Relaxed structures from a DFT study of O on N's site next to P on N's site in GaN (P63mc)

They can include metastable forms, forms that only their symmetry keeps from distorting, and reference structures, such as a clean host or a free molecule. Many lattices were held, and may come from another functional. Learned potentials proposed many of the starting structures, and made any amorphous part.

A supercell with the defect (78 Ga, 76 N, 1 O and 1 P atoms, charge +1), relaxed in r2SCAN:
156
Lattice="11.1438 -2.7574 5.1846 -1.592 -8.2721 10.3692 6.3679 -5.5148 -10.3692" pbc="T T T"
N 7.966 -6.428 -8.397
Ga 6.363 -7.35 -7.788
N 6.365 -7.352 -5.832
N 9.552 -7.361 -5.827
N 12.743 -7.36 -5.825
N 4.773 -4.6 -5.831
Ga 6.366 -9.188 -5.188
Ga 9.54 -9.196 -5.178
Ga 4.774 -6.436 -5.192
Ga 7.959 -6.446 -5.209
Ga 11.145 -6.443 -5.204
N 15.915 -9.195 -3.251
N 11.147 -6.452 -3.257
N 6.387 -9.168 -3.235
N 9.549 -9.188 -3.226
N 12.727 -9.19 -3.212
N 4.782 -6.434 -3.237
N 7.966 -6.439 -3.241
N 3.197 -3.681 -3.231
N 6.362 -3.67 -3.238
Ga 7.948 -4.602 -2.739
Ga 4.799 -10.064 -2.591
Ga 7.961 -10.11 -2.592
Ga 11.138 -10.108 -2.586
Ga 14.329 -10.111 -2.6
Ga 9.56 -7.353 -2.603
Ga 12.736 -7.355 -2.586
Ga 15.913 -7.362 -2.604
Ga 6.369 -7.345 -2.603
Ga 4.777 -4.603 -2.603
O 7.92 -4.616 -0.733
N 11.186 -4.624 -0.73
N 6.369 -12.867 -0.633
N 4.78 -10.101 -0.638
N 7.962 -10.104 -0.638
N 11.139 -10.1 -0.636
N 14.33 -10.11 -0.647
N 3.186 -7.354 -0.641
N 12.738 -7.355 -0.637
N 6.364 -7.341 -0.646
N 9.55 -7.327 -0.642
N 4.782 -4.605 -0.647
N 3.203 -1.841 -0.633
Ga 4.792 -11.936 0.027
Ga 7.963 -11.946 0.001
Ga 11.14 -11.939 0
Ga 14.327 -11.944 -0.004
Ga 3.183 -9.191 0
Ga 6.367 -9.197 0.001
Ga 9.553 -9.187 0.002
Ga 12.742 -9.194 -0.006
Ga 7.952 -6.504 0.021
Ga 4.764 -6.441 0.008
Ga 11.159 -6.432 0.002
Ga 14.33 -6.436 -0.003
Ga 3.174 -3.679 0.001
Ga 6.299 -3.647 0.023
Ga 1.617 -0.911 0.029
N 11.123 -11.922 1.949
N 6.353 -9.218 1.949
N 12.749 -9.215 1.944
N 7.905 -6.494 1.947
N 3.148 -3.677 1.949
N 6.282 -3.688 1.949
P 9.528 -3.689 1.921
N 9.555 -14.708 1.957
N 4.777 -11.956 1.971
N 7.959 -11.948 1.955
N 14.332 -11.942 1.95
N 3.181 -9.196 1.952
N 9.543 -9.176 1.951
N 11.188 -6.496 1.952
N 1.586 -6.437 1.955
N 4.756 -6.443 1.956
Ga 6.371 -12.864 2.602
Ga 9.55 -12.865 2.587
Ga 12.713 -12.812 2.59
Ga 4.761 -10.122 2.592
Ga 7.96 -10.11 2.587
Ga 11.138 -10.092 2.582
Ga 14.336 -10.114 2.59
Ga 3.166 -7.363 2.597
Ga 6.321 -7.401 2.599
Ga 12.769 -7.397 2.593
Ga 9.554 -7.341 2.597
Ga 1.573 -4.602 2.602
Ga 4.704 -4.608 2.604
Ga 3.184 -1.841 2.592
Ga 6.374 -1.834 2.597
Ga 7.742 -4.716 2.689
Ga 11.342 -4.707 2.674
N 9.556 -12.868 4.545
N 12.736 -12.859 4.541
N 1.598 -10.112 4.545
N 4.77 -10.111 4.541
N 7.961 -10.105 4.543
N 11.147 -10.1 4.531
N 3.176 -7.355 4.549
N 6.356 -7.356 4.544
N 12.741 -7.363 4.545
N 9.548 -7.339 4.543
N 14.328 -15.582 4.601
N 6.37 -12.866 4.56
N 1.585 -4.601 4.552
N 4.761 -4.597 4.551
N 7.915 -4.619 4.609
N 11.184 -4.614 4.603
Ga 12.72 -14.689 5.208
Ga 4.762 -11.946 5.162
Ga 7.968 -11.944 5.165
Ga 11.15 -11.936 5.166
Ga 3.185 -9.19 5.186
Ga 6.358 -9.192 5.169
Ga 9.561 -9.181 5.164
Ga 12.738 -9.197 5.188
Ga 7.949 -6.458 5.215
Ga 11.15 -6.453 5.209
Ga 1.584 -6.438 5.191
Ga 4.766 -6.436 5.19
Ga 6.34 -3.672 5.217
Ga 9.551 -3.678 5.154
N 7.968 -11.942 7.146
N 11.16 -11.939 7.113
N 3.217 -9.187 7.139
N 6.362 -9.177 7.115
N 9.57 -9.178 7.111
N 1.592 -6.433 7.143
N 4.772 -6.428 7.14
N 12.726 -14.703 7.151
N 7.955 -6.443 7.154
N 11.135 -6.438 7.152
Ga 9.592 -12.888 7.704
Ga 7.967 -10.062 7.705
Ga 12.737 -12.866 7.778
Ga 1.65 -10.115 7.782
Ga 4.795 -10.103 7.769
Ga 11.14 -10.111 7.773
Ga 0 -7.354 7.782
Ga 9.549 -7.351 7.784
Ga 3.185 -7.348 7.777
Ga 6.359 -7.346 7.781
N 7.957 -10.057 9.639
N 4.8 -10.122 9.73
N 11.134 -10.116 9.732
N 3.187 -7.354 9.731
N 6.361 -7.344 9.73
N 9.55 -7.348 9.732
Ga 8.027 -11.908 10.096
Ga 11.156 -11.954 10.368
Ga 3.192 -9.185 10.377
Ga 6.378 -9.175 10.371
Ga 9.554 -9.179 10.369
N 11.222 -11.955 12.322
N 6.334 -9.119 12.32
N 9.586 -9.127 12.322
Ga 7.959 -9.88 13.042
